Relaxed crystal structures

FeRuSi (P-3m1), relaxed in PBE:
{"group": "P-3m1", "cell": {"a": 4.109, "c": 5.017}, "sites": [["Fe", "1a", 0, 0, 0], ["Fe", "1b", 0, 0, 0.5], ["Ru", "2d", "1/3", "2/3", 0.818], ["Si", "2d", "1/3", "2/3", 0.3283]]}

Fe3PtAl2 (P-3m1), relaxed in PBE:
{"group": "P-3m1", "cell": {"a": 4.128, "c": 5.229}, "sites": [["Fe", "1a", 0, 0, 0], ["Pt", "1b", 0, 0, 0.5], ["Fe", "2d", "1/3", "2/3", 0.8442], ["Al", "2d", "1/3", "2/3", 0.3137]]}

MnFe2IrSi2 (P-3m1), relaxed in PBE:
{"group": "P-3m1", "cell": {"a": 4.005, "c": 5.102}, "sites": [["Mn", "1a", 0, 0, 0], ["Ir", "1b", 0, 0, 0.5], ["Fe", "2d", "1/3", "2/3", 0.816], ["Si", "2d", "1/3", "2/3", 0.2854]]}

Fe3GeTe2 (P63/mmc), relaxed in PBE:
{"group": "P6_3/mmc", "cell": {"a": 4.048, "c": 17.179}, "sites": [["Fe", "4e", 0, 0, 0.6782], ["Fe", "2c", "2/3", "1/3", 0.75], ["Ge", "2d", "1/3", "2/3", 0.75], ["Te", "4f", "2/3", "1/3", 0.5994]]}
